Relaxed point defects in Co13Ir2 (P-1)

Each is one defect in a periodic cell, named by the atoms that it adds and removes. Nearby atoms may have rearranged, and its site needn't be the most stable one. Unless it was free, the lattice is the bulk crystal's, which may come from another functional.

One interstitial O atom (Co65Ir10O, net moment 131.5 μB), relaxed in r2SCAN with the lattice free:
76
Lattice="5.8425 -3.6187 7.0074 6.6226 -2.0164 -6.9947 2.8919 7.6799 6.9956" pbc="T T T"
Co 5.872 -1.361 -4.737
Ir 8.071 -2.252 -3.719
Ir 7.341 0.225 -3.247
Co 5.166 -0.684 -2.306
Co 9.551 -0.663 -2.272
Co 8.835 1.723 -1.818
Co 7.347 -1.544 -1.342
Co 6.63 0.88 -0.896
Co 9.54 -2.381 -0.458
Co 4.551 -0.076 -0.061
Co 8.811 0.012 0.002
Co 11.703 -3.245 0.433
Co 8.067 2.396 0.446
Co 3.725 2.524 0.417
Co 7.338 -3.267 0.458
O 2.953 0.755 0.683
Co 2.146 -1.031 0.904
Co 6.628 -0.88 0.907
Co 11 -0.856 0.881
Co 7.317 4.776 0.882
Co 9.535 -4.109 1.333
Co 10.266 1.564 1.341
Co 1.326 1.617 1.37
Co 5.9 1.556 1.352
Co 4.408 -1.754 1.816
Co 8.789 -1.722 1.802
Co 5.11 3.933 1.804
Co 9.486 3.937 1.8
Co 8.066 0.68 2.269
Co 3.705 0.655 2.453
Co 6.616 -2.602 2.746
Co 11.011 -2.588 2.729
Co 7.338 3.058 2.74
Co 2.94 3.071 2.766
Co 11.733 3.06 2.759
Ir 10.282 -0.209 3.236
Ir 6.596 5.426 3.238
Ir 5.901 -0.223 3.25
Ir 8.803 -3.418 3.724
Ir 5.133 2.256 3.747
Ir 9.515 2.253 3.736
Co 8.076 -1.022 4.241
Co 12.454 -1.02 4.246
Co 4.378 4.616 4.238
Co 8.766 4.617 4.25
Co 3.647 -1.044 4.252
Co 7.342 1.362 4.71
Co 11.728 1.356 4.717
Co 5.858 -1.901 5.183
Co 10.309 -1.902 5.155
Co 11 3.747 5.198
Co 6.62 3.751 5.19
Co 5.118 0.48 5.636
Co 9.52 0.492 5.623
Co 13.915 0.478 5.641
Co 5.846 6.098 5.619
Co 7.969 -2.734 5.959
Co 4.385 2.898 6.093
Co 8.785 2.887 6.098
Co 13.164 2.894 6.098
Co 11.732 -0.356 6.535
Co 7.303 -0.331 6.516
Co 3.639 5.269 6.517
Co 8.057 5.269 6.538
Co 6.576 2.028 6.984
Co 10.97 2.02 6.995
Co 15.335 2.026 6.985
Co 5.844 4.398 7.441
Co 8.765 1.166 7.887
Co 8.037 3.571 8.343
Co 6.546 0.324 8.796
Co 5.829 2.705 9.266
Co 10.221 2.695 9.269
Ir 8.039 1.809 10.242
Ir 7.284 4.263 10.742
Co 9.497 3.368 11.708
